Relaxed crystal structures

SrPtGe (P213), relaxed in r2SCAN:
{"group": "P2_13", "cell": {"a": 6.627}, "sites": [["Sr", "4a", 0.1324, 0.1324, 0.1324], ["Pt", "4a", 0.4163, 0.4163, 0.4163], ["Ge", "4a", 0.8345, 0.8345, 0.8345]]}

NaPtGe (P213), relaxed in r2SCAN:
{"group": "P2_13", "cell": {"a": 6.537}, "sites": [["Na", "4a", 0.1431, 0.1431, 0.1431], ["Pt", "4a", 0.4125, 0.4125, 0.4125], ["Ge", "4a", 0.8406, 0.8406, 0.8406]]}

Ca2PtGe3 (P6/mmm), relaxed in r2SCAN:
{"group": "P6/mmm", "cell": {"a": 8.456, "c": 4.23}, "sites": [["Ca", "1a", 0, 0, 0], ["Ca", "3f", 0.5, 0, 0], ["Pt", "2d", "1/3", "2/3", 0.5], ["Ge", "6m", 0.1672, 0.3344, 0.5]]}

Na2PtGe (Cmcm), relaxed in r2SCAN:
{"group": "Cmcm", "cell": {"a": 8.886, "b": 6.932, "c": 5.653}, "sites": [["Na", "8g", 0.1751, 0.6639, 0.25], ["Pt", "4a", 0, 0, 0], ["Ge", "4c", 0, 0.279, 0.25]]}

Sr4Pt5Ge3 (R3), relaxed in r2SCAN:
{"group": "R3", "cell": {"a": 9.51, "c": 11.339}, "sites": [["Sr", "3a", 0, 0, 0.1324], ["Sr", "9b", 0.0805, 0.6514, 0.2982], ["Pt", "3a", 0, 0, 0.424], ["Pt", "3a", 0, 0, 0.8322], ["Pt", "9b", 0.2329, 0.9431, 0.8666], ["Ge", "9b", 0.6047, 0.721, 0.0616]]}

Sr4Pt3Ge5 (R3), relaxed in r2SCAN:
{"group": "R3", "cell": {"a": 9.36, "c": 11.614}, "sites": [["Sr", "3a", 0, 0, 0.1324], ["Sr", "9b", 0.0838, 0.6671, 0.2929], ["Ge", "3a", 0, 0, 0.4332], ["Ge", "3a", 0, 0, 0.8334], ["Pt", "9b", 0.2284, 0.9529, 0.8548], ["Ge", "9b", 0.29, 0.0724, 0.3835]]}

KPtGe (P213), relaxed in r2SCAN:
{"group": "P2_13", "cell": {"a": 6.751}, "sites": [["K", "4a", 0.1354, 0.1354, 0.1354], ["Pt", "4a", 0.4008, 0.4008, 0.4008], ["Ge", "4a", 0.851, 0.851, 0.851]]}

K4Pt3Ge5 (R3), no spin, relaxed in r2SCAN:
{"group": "R3", "cell": {"a": 9.483, "c": 11.962}, "sites": [["K", "3a", 0, 0, 0.135], ["K", "9b", 0.0725, 0.6531, 0.2937], ["Ge", "3a", 0, 0, 0.4174], ["Ge", "3a", 0, 0, 0.85], ["Pt", "9b", 0.2335, 0.965, 0.8629], ["Ge", "9b", 0.2791, 0.0381, 0.379]]}

K4Pt5Ge3 (R3), no spin, relaxed in r2SCAN:
{"group": "R3", "cell": {"a": 9.776, "c": 11.223}, "sites": [["K", "3a", 0, 0, 0.135], ["K", "9b", 0.0795, 0.652, 0.304], ["Pt", "3a", 0, 0, 0.4122], ["Pt", "3a", 0, 0, 0.8551], ["Pt", "9b", 0.2389, 0.967, 0.8762], ["Ge", "9b", 0.2585, 0.0319, 0.3947]]}

Lu2PtGe6 (C2/m), no spin, relaxed in r2SCAN:
{"group": "C2/m", "cell": {"a": 7.985, "b": 8.031, "c": 10.94, "beta": 100.32}, "sites": [["Lu", "8j", 0.4151, 0.2522, 0.1593], ["Pt", "4i", 0.1959, 0, 0.2793], ["Ge", "8j", 0.2215, 0.2774, 0.3853], ["Ge", "4i", 0.1471, 0, 0.0535], ["Ge", "4i", 0.639, 0, 0.0887], ["Ge", "4i", 0.4998, 0, 0.3856], ["Ge", "4i", 0.9434, 0, 0.3851]]}

SrPtGe (Pnma), relaxed in r2SCAN:
{"group": "Pnma", "cell": {"a": 7.519, "b": 4.587, "c": 7.501}, "sites": [["Sr", "4c", 0.9906, 0.25, 0.6885], ["Pt", "4c", 0.1903, 0.25, 0.0987], ["Ge", "4c", 0.3285, 0.25, 0.4186]]}
